Relaxed structures from a DFT study of these cases:
- the etch reaction CoCl2(s) + 2 CO(g) → CoCl2(CO)2(g) of bulk CoCl2 (R-3m)
- a top Co atom (originally bonded to 5 Cl) carrying 1 CO on CoCl2(10-14)
- the reaction Co(CO)* + CO(g) → Co(CO)2* at a top Co atom (originally bonded to 5 Cl) on CoCl2(10-14)
- the reaction Co(CO)2* + 2 Cl* → Co vacancy + CoCl2(CO)2(g) at a top Co atom (originally bonded to 5 Cl) on CoCl2(10-14)
- the reaction Co* + 2 Cl* → Co vacancy + CoCl2(g) at a top Co atom (originally bonded to 5 Cl) on CoCl2(10-14)
- a top Co atom (originally bonded to 5 Cl) carrying 2 CO on CoCl2(10-14)
- the reaction Co* + 2 Cl* + 2 CO(g) → Co vacancy + CoCl2(CO)2(g) at a top Co atom (originally bonded to 5 Cl) on CoCl2(10-14)

They can include metastable forms and reference structures, such as a clean host or a free molecule. Learned potentials proposed many of the starting structures, and made any amorphous part.

A slab (2 C, 48 Cl, 24 Co and 2 O atoms, net moment 72 μB), relaxed in r2SCAN+rVV10 with the first 18 atoms held:
76
Lattice="12.6963 0 0 4.9352 11.6979 0 0 0 27.5" pbc="T T F"
Cl 12.586 0.162 6.004
Cl 2.826 2.115 6
Cl 5.766 4.064 6.002
Cl 8.706 6.013 6.003
Cl 11.646 7.96 6.004
Cl 14.584 9.909 6.005
Cl 7.898 0.851 6.411
Cl 10.836 2.801 6.411
Cl 13.774 4.753 6.413
Cl 4.016 6.702 6.414
Cl 6.955 8.65 6.414
Cl 9.894 10.598 6.411
Co 10.335 0.365 6.519
Co 13.272 2.317 6.518
Co 3.514 4.268 6.518
Co 6.454 6.216 6.52
Co 9.395 8.165 6.52
Co 12.332 10.114 6.519
Co 7.782 1.025 8.788
Co 10.735 2.969 8.826
Cl 3.379 4.451 8.849
Co 13.673 4.904 8.832
Co 3.919 6.848 8.817
Co 6.855 8.802 8.832
Co 9.779 10.757 8.826
Cl 10.197 0.586 8.852
Cl 5.378 1.416 8.876
Cl 13.133 2.517 8.86
Cl 8.355 3.392 8.876
Cl 11.294 5.328 8.948
Cl 6.337 6.413 8.851
Cl 14.223 7.241 8.89
Cl 9.264 8.373 8.86
Cl 4.487 9.205 8.89
Cl 12.184 10.327 8.852
Cl 7.388 11.16 8.947
Cl 7.716 1.124 11.181
Cl 3.906 6.868 11.224
Co 5.338 1.488 11.314
Cl 10.683 3.03 11.272
Co 8.305 3.458 11.313
Cl 13.634 4.983 11.274
Co 14.225 7.375 11.333
Cl 6.797 8.87 11.275
Co 4.363 9.255 11.333
Cl 14.749 9.662 11.277
Cl 9.742 10.83 11.273
Cl 2.929 1.878 11.425
Cl 5.895 3.868 11.364
Co 11.279 5.385 11.407
Cl 8.883 5.828 11.424
Co 7.341 11.197 11.406
Cl 11.819 7.786 11.64
Cl 4.92 11.632 11.638
Co 5.815 3.987 13.71
Cl 14.274 7.208 13.733
Cl 4.498 9.147 13.733
O 13.445 11.655 13.717
Cl 5.34 1.547 13.76
Co 2.925 2.004 13.772
Cl 8.249 3.479 13.761
Co 8.763 5.881 13.77
Cl 11.234 5.304 13.859
C 14.054 10.725 13.902
Cl 7.434 11.206 13.861
Co 11.759 7.621 14.036
Co 5.091 11.623 14.036
Cl 3.587 4.166 14.299
Cl 6.513 6.111 14.297
Cl 13.413 2.148 14.421
Cl 9.492 7.969 14.421
Co 15.005 9.276 14.869
Cl 12.615 9.02 15.681
Cl 16.178 11.37 15.692
C 15.814 8.047 16.213
O 3.607 7.303 16.899

A slab (2 C, 48 Cl, 24 Co and 2 O atoms, net moment 70 μB), relaxed in r2SCAN+rVV10 with the first 18 atoms held:
76
Lattice="12.6963 0 0 4.9352 11.6979 0 0 0 27.5" pbc="T T F"
Cl 12.586 0.162 6.004
Cl 2.826 2.115 6
Cl 5.766 4.064 6.002
Cl 8.706 6.013 6.003
Cl 11.646 7.96 6.004
Cl 14.584 9.909 6.005
Cl 7.898 0.851 6.411
Cl 10.836 2.801 6.411
Cl 13.774 4.753 6.413
Cl 4.016 6.702 6.414
Cl 6.955 8.65 6.414
Cl 9.894 10.598 6.411
Co 10.335 0.365 6.519
Co 13.272 2.317 6.518
Co 3.514 4.268 6.518
Co 6.454 6.216 6.52
Co 9.395 8.165 6.52
Co 12.332 10.114 6.519
Co 7.795 1.004 8.822
Cl 13.128 2.53 8.849
Co 10.725 2.964 8.814
Co 13.666 4.922 8.817
Co 3.916 6.859 8.844
Co 6.835 8.812 8.832
Co 9.795 10.754 8.823
Cl 10.194 0.574 8.856
Cl 5.41 1.409 8.867
Cl 8.344 3.362 8.872
Cl 3.379 4.48 8.854
Cl 11.277 5.319 8.871
Cl 6.318 6.434 8.859
Cl 14.244 7.267 8.898
Cl 9.242 8.378 8.861
Cl 4.457 9.211 8.873
Cl 12.195 10.32 8.857
Cl 7.408 11.157 8.879
Cl 13.592 4.988 11.234
Cl 0.02 0.01 11.271
Cl 7.724 1.106 11.26
Co 5.352 1.513 11.309
Cl 2.957 1.957 11.286
Cl 10.658 3.049 11.258
Co 8.278 3.456 11.316
Cl 5.88 3.9 11.295
Co 11.215 5.405 11.316
Cl 8.809 5.843 11.299
Cl 3.886 6.96 11.302
Cl 11.753 7.787 11.341
Cl 6.728 8.93 11.304
Co 4.322 9.352 11.299
Cl 9.732 10.854 11.27
Co 7.361 11.259 11.317
Co 14.174 7.372 11.353
Cl 14.73 9.664 11.454
Co 12.604 0.332 13.561
Co 2.889 2.197 13.623
Co 5.831 4.159 13.627
Co 8.785 6.118 13.629
Cl 5.275 1.664 13.724
Cl 8.18 3.605 13.734
Cl 11.089 5.474 13.73
Cl 14.004 7.139 13.735
Co 11.824 7.989 13.676
Cl 7.27 11.47 13.722
Cl 10.254 0.539 13.822
Cl 4.373 9.683 14.006
Cl 13.314 2.425 14.145
Cl 3.596 4.332 14.19
Cl 6.543 6.315 14.169
Cl 9.579 8.24 14.21
Cl 12.605 10.093 14.392
Co 14.921 10.224 14.808
C 14.885 8.718 15.755
C 15.062 11.159 16.335
O 14.946 7.92 16.559
O 10.195 0.089 17.276

A slab (2 C, 48 Cl, 24 Co and 2 O atoms, net moment 70 μB), relaxed in r2SCAN+rVV10 with the first 18 atoms held:
76
Lattice="12.6963 0 0 4.9352 11.6979 0 0 0 27.5" pbc="T T F"
Cl 12.586 0.162 6.004
Cl 2.826 2.115 6
Cl 5.766 4.064 6.002
Cl 8.706 6.013 6.003
Cl 11.646 7.96 6.004
Cl 14.584 9.909 6.005
Cl 7.898 0.851 6.411
Cl 10.836 2.801 6.411
Cl 13.774 4.753 6.413
Cl 4.016 6.702 6.414
Cl 6.955 8.65 6.414
Cl 9.894 10.598 6.411
Co 10.335 0.365 6.519
Co 13.272 2.317 6.518
Co 3.514 4.268 6.518
Co 6.454 6.216 6.52
Co 9.395 8.165 6.52
Co 12.332 10.114 6.519
Co 7.799 0.994 8.819
Co 10.736 2.938 8.807
Co 13.682 4.929 8.829
Co 3.898 6.875 8.84
Co 6.837 8.821 8.834
Co 9.782 10.763 8.82
Cl 10.203 0.564 8.853
Cl 5.417 1.414 8.868
Cl 13.144 2.537 8.859
Cl 8.35 3.352 8.87
Cl 3.377 4.486 8.858
Cl 11.285 5.3 8.861
Cl 6.305 6.437 8.86
Cl 14.221 7.267 8.883
Cl 9.242 8.38 8.857
Cl 4.462 9.228 8.858
Cl 12.185 10.319 8.852
Cl 7.404 11.169 8.899
Cl 10.665 3.001 11.24
Cl 7.732 1.094 11.264
Co 5.36 1.521 11.306
Cl 2.985 1.967 11.29
Co 8.287 3.43 11.308
Cl 5.908 3.909 11.294
Cl 13.599 5.072 11.293
Co 11.219 5.338 11.268
Cl 8.836 5.815 11.332
Cl 3.819 6.975 11.288
Cl 11.675 7.769 11.299
Cl 6.751 8.924 11.276
Co 4.297 9.388 11.266
Cl 14.688 9.729 11.287
Cl 9.744 10.86 11.27
Co 14.14 7.478 11.369
Co 7.363 11.269 11.358
Cl 0.067 0.012 11.467
Co 2.839 2.186 13.622
Co 5.742 4.101 13.629
Co 11.577 7.443 13.559
Cl 5.29 1.694 13.738
Cl 11.1 5.217 13.736
Co 8.681 5.922 13.673
Cl 4.487 9.319 13.726
Cl 8.174 3.551 13.756
Cl 7.412 11.461 13.785
Cl 10.318 0.244 13.898
Co 12.758 0.162 13.928
Cl 13.777 7.745 13.88
Cl 13.309 2.422 14.098
Cl 3.515 4.345 14.154
Cl 6.464 6.238 14.189
Cl 9.541 8.007 14.361
Co 15.655 10.158 15.188
C 15.902 8.665 16.121
C 14.326 10.745 16.193
Cl 17.436 11.352 16.224
O 3.399 7.728 16.724
O 13.483 11.148 16.832

A slab (2 C, 48 Cl, 24 Co and 2 O atoms, net moment 72 μB), relaxed in r2SCAN+rVV10 with the first 18 atoms held:
76
Lattice="12.6963 0 0 4.9352 11.6979 0 0 0 27.5" pbc="T T F"
Cl 12.586 0.162 6.004
Cl 2.826 2.115 6
Cl 5.766 4.064 6.002
Cl 8.706 6.013 6.003
Cl 11.646 7.96 6.004
Cl 14.584 9.909 6.005
Cl 7.898 0.851 6.411
Cl 10.836 2.801 6.411
Cl 13.774 4.753 6.413
Cl 4.016 6.702 6.414
Cl 6.955 8.65 6.414
Cl 9.894 10.598 6.411
Co 10.335 0.365 6.519
Co 13.272 2.317 6.518
Co 3.514 4.268 6.518
Co 6.454 6.216 6.52
Co 9.395 8.165 6.52
Co 12.332 10.114 6.519
Co 7.795 1.005 8.806
Co 10.738 2.948 8.816
Cl 3.378 4.469 8.846
Co 13.674 4.902 8.816
Co 3.91 6.869 8.828
Co 6.84 8.826 8.847
Co 9.781 10.763 8.826
Cl 10.203 0.563 8.862
Cl 5.406 1.41 8.859
Cl 13.136 2.507 8.857
Cl 8.356 3.36 8.851
Cl 11.292 5.303 8.866
Cl 6.318 6.441 8.853
Cl 14.227 7.258 8.885
Cl 9.249 8.386 8.855
Cl 12.194 10.322 8.854
Cl 7.387 11.169 8.946
Cl 4.467 9.23 8.966
Cl 7.729 1.115 11.234
Cl 13.606 4.96 11.249
Cl 3.86 6.879 11.25
Co 5.363 1.512 11.302
Cl 2.971 1.923 11.322
Cl 10.667 3.047 11.256
Co 8.289 3.474 11.283
Cl 5.897 3.897 11.269
Co 11.231 5.391 11.307
Cl 8.837 5.843 11.272
Co 14.176 7.308 11.33
Cl 11.776 7.76 11.318
Cl 6.813 8.901 11.306
Cl 9.761 10.851 11.268
Co 4.408 9.244 11.437
Co 7.373 11.238 11.413
Cl 14.706 9.64 11.493
Cl 4.943 11.645 11.694
O 9.725 0.94 13.605
Co 3.021 2.245 13.644
Co 5.85 4.182 13.605
Co 8.718 6.074 13.61
Cl 5.359 1.705 13.732
Cl 8.207 3.647 13.718
Cl 11.108 5.506 13.744
Co 11.625 7.9 13.656
Cl 14.035 7.26 13.763
Cl 4.359 9.101 13.788
Cl 7.525 11.402 13.842
C 14.775 11.545 13.853
Co 0.362 0.288 14.04
Cl 13.505 2.533 14.145
Cl 6.497 6.326 14.135
Cl 9.387 8.21 14.13
Co 14.774 9.554 14.103
Cl 3.643 4.405 14.167
Cl 12.317 9.972 14.325
Cl 16.812 11.689 15.867
C 14.785 9.269 16.068
O 14.729 9.04 17.168

A molecule (2 C, 2 Cl, 1 Co and 2 O atoms, net moment 3 μB), relaxed in r2SCAN+rVV10:
7
pbc="F F F"
Co -0.092 -0.243 0.357
Cl 1.203 -0.289 2.052
Cl -1.856 -1.437 0.473
C -0.651 1.564 0.119
O -1.04 2.623 0.096
C 0.916 -0.867 -1.138
O 1.521 -1.351 -1.959

A molecule (2 C, 2 Cl, 1 Co and 2 O atoms, net moment 1 μB), relaxed in r2SCAN+rVV10:
7
pbc="F F F"
Co 0.001 0 -0.003
Cl 0.249 -2.125 0.151
Cl -0.251 2.126 -0.14
C -1.78 -0.227 -0.269
O -2.888 -0.369 -0.432
C 1.781 0.227 0.263
O 2.889 0.368 0.43
